Relaxed surfaces of La3B2N4 (Immm)

Miller indices refer to the conventional cell with roughly a = 3.6 Å, b = 6.4 Å, c = 11.0 Å. A slab's termination, or an adsorbate's site, needn't be the most stable one. Unless it was free, the lattice is the bulk crystal's, which may come from another functional.

A (001) slab (4 B, 6 La and 8 N atoms), relaxed in r2SCAN:
18
Lattice="3.6308 0 0 0 6.4214 0 0 0 25.5599" pbc="T T F"
La 1.815 0 8.037
N 0 1.544 8.75
N 0 4.877 8.75
La 1.815 3.211 9.85
B 0 0.911 10.088
B 0 5.51 10.088
N 0 1.656 11.336
N 0 4.765 11.336
La 1.815 0 12.255
La 0 3.211 13.305
N 1.815 1.555 14.224
N 1.815 4.867 14.224
B 1.815 2.299 15.472
B 1.815 4.122 15.472
La 0 0 15.71
N 1.815 1.666 16.81
N 1.815 4.755 16.81
La 0 3.211 17.523

A (001) slab with O added as an adsorbate (8 B, 12 La, 16 N and 1 O atoms), relaxed in r2SCAN with the first 18 atoms held:
37
Lattice="-7.2617 0 0 -3.6308 -6.4214 0 0 0 25.5599" pbc="T T F"
La -5.446 0 6.787
La -1.815 0 6.787
N -7.262 -4.877 7.5
N -3.631 -4.877 7.5
N -7.262 -1.544 7.5
N -3.631 -1.544 7.5
La -5.446 -3.211 8.6
La -1.815 -3.211 8.6
B -7.262 -5.51 8.838
B -3.631 -5.51 8.838
B -7.262 -0.911 8.838
B -3.631 -0.911 8.838
N -7.262 -4.765 10.086
N -3.631 -4.765 10.086
N -7.262 -1.656 10.086
N -3.631 -1.656 10.086
La -5.446 0 11.005
La -1.815 0 11.005
La -7.287 -3.211 12.029
La -3.677 -3.211 12.051
N -9.132 -4.836 12.908
N -1.87 -1.585 12.908
N -5.513 -4.807 13.021
N -5.512 -1.615 13.021
B -8.924 -4.154 14.161
B -1.662 -2.268 14.161
B -5.249 -4.197 14.305
B -5.248 -2.224 14.305
La -6.934 -6.392 14.579
La -6.934 -0.03 14.579
N -8.992 -4.747 15.466
N -1.73 -1.674 15.466
N -5.381 -4.789 15.6
N -5.38 -1.632 15.6
La -7.398 -3.211 16.633
La -3.47 -3.211 16.568
O -1.816 -3.211 17.983

A (001) slab (8 B, 12 La and 16 N atoms), relaxed in r2SCAN with the first 18 atoms held:
36
Lattice="-7.2617 0 0 -3.6308 -6.4214 0 0 0 25.5599" pbc="T T F"
La -5.446 0 6.787
La -1.815 0 6.787
N -7.262 -4.877 7.5
N -3.631 -4.877 7.5
N -7.262 -1.544 7.5
N -3.631 -1.544 7.5
La -5.446 -3.211 8.6
La -1.815 -3.211 8.6
B -7.262 -5.51 8.838
B -3.631 -5.51 8.838
B -7.262 -0.911 8.838
B -3.631 -0.911 8.838
N -7.262 -4.765 10.086
N -3.631 -4.765 10.086
N -7.262 -1.656 10.086
N -3.631 -1.656 10.086
La -5.446 0 11.005
La -1.815 0 11.005
La -7.262 -3.211 12.055
La -3.631 -3.211 12.055
N -9.077 -4.867 12.972
N -5.447 -4.868 12.973
N -5.447 -1.554 12.973
N -1.816 -1.554 12.973
B -9.078 -4.122 14.22
B -5.447 -4.122 14.22
B -5.447 -2.299 14.22
B -1.816 -2.299 14.22
La -3.631 0 14.454
La 0 0 14.454
N -9.078 -4.755 15.558
N -5.446 -4.754 15.558
N -5.447 -1.667 15.558
N -1.816 -1.667 15.558
La -7.262 -3.211 16.269
La -3.631 -3.211 16.269
